Relaxed structures: P4/mmm MnAl(201) on R-3m Bi2Te2Se(0001)

3 cells of MnAl(201) on 4 of Bi2Te2Se(0001), with [10-2] along [10-10]; the film is strained by +2.9% and −1.5% in the plane and −0.8% along its normal. The learned potential PET-MAD placed the film on the substrate, for up to three pairs of terminations. DFT then relaxed up to 6 Å on each side of the interface, with the rest of the substrate held and the rest of the film rigid, and the same atoms of each slab alone.

The interface (27 Al, 24 Bi, 27 Mn, 12 Se and 24 Te atoms), relaxed in r2SCAN+rVV10:
114
Lattice="0 7.4588 0 -8.6126 0 0 0 0 56" pbc="T T F"
Te -8.604 0.005 7.301
Te -4.298 0.005 7.301
Te -6.451 3.734 7.301
Te -2.145 3.734 7.301
Bi -6.453 1.248 9.056
Bi -2.147 1.248 9.056
Bi -8.606 4.977 9.056
Bi -4.3 4.977 9.056
Se -8.608 2.49 10.907
Se -4.302 2.49 10.907
Se -6.455 6.219 10.907
Se -2.148 6.219 10.907
Bi -4.306 0 12.743
Bi 0 0 12.743
Bi -6.46 3.729 12.743
Bi -2.153 3.729 12.743
Te -6.46 1.243 14.502
Te -2.153 1.243 14.502
Te -4.306 4.973 14.502
Te 0 4.973 14.502
Te -4.306 2.486 17.607
Te 0 2.486 17.607
Te -6.46 6.216 17.607
Te -2.153 6.216 17.607
Bi -4.306 0 19.365
Bi 0 0 19.365
Bi -6.46 3.729 19.365
Bi -2.153 3.729 19.365
Se -6.46 1.243 21.212
Se -2.153 1.243 21.212
Se -4.306 4.973 21.212
Se 0 4.973 21.212
Bi -4.306 2.486 23.058
Bi 0 2.486 23.058
Bi -6.46 6.216 23.058
Bi -2.153 6.216 23.058
Te -4.306 0 24.817
Te 0 0 24.817
Te -6.46 3.729 24.817
Te -2.153 3.729 24.817
Te -6.46 1.243 27.921
Te -2.153 1.243 27.921
Te -4.306 4.973 27.921
Te 0 4.973 27.921
Bi -4.306 2.486 29.68
Bi 0 2.486 29.68
Bi -6.46 6.216 29.68
Bi -2.153 6.216 29.68
Se -2.092 3.735 31.419
Se -6.51 3.755 31.413
Se -0.061 0.107 31.528
Se -4.256 7.409 31.617
Bi -2.109 0.376 33.413
Bi -6.561 0.435 33.515
Bi -7.016 4.808 33.926
Bi -1.537 4.767 33.895
Te -8.542 1.693 35.619
Te -4.521 1.506 35.705
Te -7.412 5.507 37.016
Te -2.367 5.543 36.971
Mn -6.253 0.336 37.648
Mn -0.625 0.215 37.71
Mn -3.45 0.316 37.814
Al -4.84 2.546 38.349
Al -1.995 2.424 38.443
Al -7.798 2.476 38.391
Mn -0.587 4.589 39.038
Mn -6.291 4.531 39.123
Mn -3.444 4.569 39.12
Al -7.726 6.732 39.782
Al -4.884 6.708 39.766
Al -2.026 6.741 39.811
Mn -6.31 1.408 40.268
Mn -3.457 1.397 40.35
Mn -0.56 1.372 40.355
Al -7.764 3.493 41.024
Al -4.874 3.499 41.039
Al -1.997 3.492 41.025
Mn -6.314 5.632 41.681
Mn -3.447 5.637 41.696
Mn -0.568 5.634 41.676
Al -7.735 0.318 42.313
Al -4.886 0.312 42.3
Al -2.016 0.317 42.327
Mn -6.32 2.426 42.97
Mn -3.441 2.431 42.971
Mn -0.572 2.432 42.966
Al -7.75 4.555 43.624
Al -4.88 4.555 43.624
Al -2.009 4.555 43.624
Mn -6.315 6.673 44.268
Mn -3.444 6.673 44.268
Mn -0.573 6.673 44.268
Al -7.75 1.332 44.911
Al -4.88 1.332 44.911
Al -2.009 1.332 44.911
Mn -6.315 3.45 45.555
Mn -3.444 3.45 45.555
Mn -0.573 3.45 45.555
Al -7.75 5.568 46.199
Al -4.88 5.568 46.199
Al -2.009 5.568 46.199
Mn -6.315 0.227 46.842
Mn -3.444 0.227 46.842
Mn -0.573 0.227 46.842
Al -7.75 2.345 47.486
Al -4.88 2.345 47.486
Al -2.009 2.345 47.486
Mn -6.315 4.462 48.13
Mn -3.444 4.462 48.13
Mn -0.573 4.462 48.13
Al -7.75 6.58 48.773
Al -4.88 6.58 48.773
Al -2.009 6.58 48.773

The strained slab of P4/mmm MnAl(201) alone (27 Al and 27 Mn atoms), relaxed in r2SCAN+rVV10:
54
Lattice="0 7.4588 0 -8.6126 0 0 0 0 24" pbc="T T F"
Mn -6.274 0.433 6.457
Mn -3.404 0.433 6.457
Mn -0.533 0.433 6.457
Al -7.71 2.598 7.027
Al -4.839 2.598 7.027
Al -1.968 2.598 7.027
Mn -6.274 4.82 7.574
Mn -3.404 4.82 7.575
Mn -0.533 4.82 7.575
Al -7.71 6.929 8.453
Al -4.839 6.929 8.453
Al -1.968 6.929 8.453
Mn -6.274 1.594 9.103
Mn -3.404 1.594 9.103
Mn -0.533 1.594 9.103
Al -7.71 3.724 9.648
Al -4.839 3.724 9.648
Al -1.968 3.724 9.648
Mn -6.274 5.839 10.346
Mn -3.403 5.839 10.346
Mn -0.533 5.839 10.346
Al -7.71 0.509 11.027
Al -4.839 0.509 11.027
Al -1.968 0.509 11.027
Mn -6.274 2.683 11.645
Mn -3.403 2.683 11.645
Mn -0.533 2.683 11.645
Al -7.71 4.788 12.322
Al -4.839 4.788 12.322
Al -1.968 4.788 12.322
Mn -6.274 6.906 12.965
Mn -3.404 6.906 12.965
Mn -0.533 6.906 12.965
Al -7.71 1.565 13.609
Al -4.839 1.565 13.609
Al -1.968 1.565 13.609
Mn -6.274 3.683 14.253
Mn -3.404 3.683 14.253
Mn -0.533 3.683 14.253
Al -7.71 5.801 14.896
Al -4.839 5.801 14.896
Al -1.968 5.801 14.896
Mn -6.274 0.46 15.54
Mn -3.403 0.46 15.54
Mn -0.533 0.46 15.54
Al -7.71 2.577 16.183
Al -4.839 2.577 16.183
Al -1.968 2.577 16.183
Mn -6.274 4.695 16.827
Mn -3.404 4.695 16.827
Mn -0.533 4.695 16.827
Al -7.71 6.813 17.471
Al -4.839 6.813 17.471
Al -1.968 6.813 17.471

The interface (27 Al, 24 Bi, 27 Mn, 12 Se and 24 Te atoms), relaxed in r2SCAN+rVV10:
114
Lattice="0 7.4588 0 -8.6126 0 0 0 0 56" pbc="T T F"
Te -8.604 0.005 7.489
Te -4.298 0.005 7.489
Te -6.451 3.734 7.489
Te -2.145 3.734 7.489
Bi -6.453 1.248 9.244
Bi -2.147 1.248 9.244
Bi -8.606 4.977 9.244
Bi -4.3 4.977 9.244
Se -8.608 2.49 11.095
Se -4.302 2.49 11.095
Se -6.455 6.219 11.095
Se -2.148 6.219 11.095
Bi -4.306 0 12.932
Bi 0 0 12.932
Bi -6.46 3.729 12.932
Bi -2.153 3.729 12.932
Te -6.46 1.243 14.691
Te -2.153 1.243 14.691
Te -4.306 4.973 14.691
Te 0 4.973 14.691
Te -4.306 2.486 17.795
Te 0 2.486 17.795
Te -6.46 6.216 17.795
Te -2.153 6.216 17.795
Bi -4.306 0 19.554
Bi 0 0 19.554
Bi -6.46 3.729 19.554
Bi -2.153 3.729 19.554
Se -6.46 1.243 21.4
Se -2.153 1.243 21.4
Se -4.306 4.973 21.4
Se 0 4.973 21.4
Bi -4.306 2.486 23.247
Bi 0 2.486 23.247
Bi -6.46 6.216 23.247
Bi -2.153 6.216 23.247
Te -4.306 0 25.006
Te 0 0 25.006
Te -6.46 3.729 25.006
Te -2.153 3.729 25.006
Te -6.46 1.243 28.11
Te -2.153 1.243 28.11
Te -4.306 4.973 28.11
Te 0 4.973 28.11
Bi -4.306 2.486 29.869
Bi 0 2.486 29.869
Bi -6.46 6.216 29.869
Bi -2.153 6.216 29.869
Se -0.051 0.016 31.637
Se -6.37 3.768 31.726
Se -4.312 7.382 31.75
Se -2.232 3.747 31.772
Bi -4.165 4.876 33.531
Bi -8.293 5.311 33.547
Bi -2.183 1.149 33.603
Bi -6.584 0.57 33.741
Te -8.53 2.452 35.149
Te -4.253 2.406 35.415
Te -1.953 6.185 35.462
Te -5.997 6.004 36.202
Al -0.222 1.647 37.712
Al -5.942 1.644 37.815
Al -3.073 1.662 37.77
Mn -1.661 6.832 38.191
Mn -7.428 6.877 38.278
Mn -4.496 6.862 38.3
Al -0.217 4.649 38.837
Al -5.943 4.598 38.886
Al -3.092 4.637 38.855
Mn -1.645 2.604 39.65
Mn -7.405 2.588 39.652
Mn -4.51 2.577 39.694
Al -0.228 0.453 40.245
Al -5.955 0.461 40.284
Al -3.078 0.451 40.259
Mn -7.38 5.754 40.849
Mn -1.652 5.757 40.84
Mn -4.527 5.751 40.86
Al -5.96 3.65 41.564
Al -3.079 3.663 41.557
Al -0.217 3.667 41.55
Mn -7.4 1.527 42.205
Mn -4.516 1.523 42.218
Mn -1.648 1.524 42.197
Al -5.959 6.844 42.825
Al -3.084 6.842 42.819
Al -0.215 6.842 42.814
Mn -7.393 4.735 43.502
Mn -4.522 4.735 43.502
Mn -1.651 4.735 43.502
Al -5.957 2.617 44.145
Al -3.086 2.617 44.145
Al -0.215 2.617 44.145
Mn -7.393 0.5 44.789
Mn -4.522 0.5 44.789
Mn -1.651 0.5 44.789
Al -5.957 5.841 45.433
Al -3.086 5.841 45.433
Al -0.215 5.841 45.433
Mn -7.393 3.723 46.076
Mn -4.522 3.723 46.076
Mn -1.651 3.723 46.076
Al -5.957 1.605 46.72
Al -3.086 1.605 46.72
Al -0.215 1.605 46.72
Mn -7.393 6.946 47.364
Mn -4.522 6.946 47.364
Mn -1.651 6.946 47.364
Al -5.957 4.828 48.007
Al -3.086 4.828 48.007
Al -0.215 4.828 48.007
Mn -7.393 2.71 48.651
Mn -4.522 2.71 48.651
Mn -1.651 2.71 48.651

The strained slab of P4/mmm MnAl(201) alone (27 Al and 27 Mn atoms), relaxed in r2SCAN+rVV10:
54
Lattice="0 7.4588 0 -8.6126 0 0 0 0 24" pbc="T T F"
Al -6.017 1.651 6.518
Al -3.146 1.651 6.518
Al -0.275 1.651 6.518
Mn -7.452 6.973 7.096
Mn -4.581 6.973 7.096
Mn -1.71 6.973 7.096
Al -6.017 4.762 7.636
Al -3.146 4.762 7.636
Al -0.275 4.762 7.636
Mn -7.452 2.695 8.417
Mn -4.581 2.695 8.417
Mn -1.71 2.695 8.417
Al -6.017 0.57 9.08
Al -3.146 0.57 9.08
Al -0.275 0.57 9.08
Mn -7.452 5.87 9.706
Mn -4.581 5.87 9.706
Mn -1.71 5.87 9.706
Al -6.017 3.756 10.348
Al -3.146 3.756 10.348
Al -0.275 3.756 10.348
Mn -7.452 1.633 11.021
Mn -4.581 1.633 11.021
Mn -1.71 1.633 11.021
Al -6.017 6.954 11.65
Al -3.146 6.954 11.65
Al -0.275 6.954 11.65
Mn -7.452 4.833 12.322
Mn -4.581 4.833 12.322
Mn -1.71 4.833 12.322
Al -6.017 2.715 12.965
Al -3.146 2.715 12.965
Al -0.275 2.715 12.965
Mn -7.452 0.598 13.609
Mn -4.581 0.598 13.609
Mn -1.71 0.598 13.609
Al -6.017 5.938 14.253
Al -3.146 5.938 14.253
Al -0.275 5.938 14.253
Mn -7.452 3.821 14.896
Mn -4.581 3.821 14.896
Mn -1.71 3.821 14.896
Al -6.017 1.703 15.54
Al -3.146 1.703 15.54
Al -0.275 1.703 15.54
Mn -7.452 7.044 16.183
Mn -4.581 7.044 16.183
Mn -1.71 7.044 16.183
Al -6.017 4.926 16.827
Al -3.146 4.926 16.827
Al -0.275 4.926 16.827
Mn -7.452 2.808 17.471
Mn -4.581 2.808 17.471
Mn -1.71 2.808 17.471
